Relaxed crystal structures

LiMg2AlS4 (I-42m), relaxed in r2SCAN:
{"group": "I-42m", "cell": {"a": 5.637, "c": 10.736}, "sites": [["Al", "2a", 0, 0, 0], ["Li", "2b", 0, 0, 0.5], ["Mg", "4d", 0, 0.5, 0.25], ["S", "8i", 0.2345, 0.2345, 0.1187]]}

MgS (P42/mnm), relaxed in r2SCAN:
{"group": "P4_2/mnm", "cell": {"a": 6.822, "c": 4.065}, "sites": [["Mg", "4g", 0.3269, 0.6731, 0], ["S", "4f", 0.3114, 0.3114, 0]]}
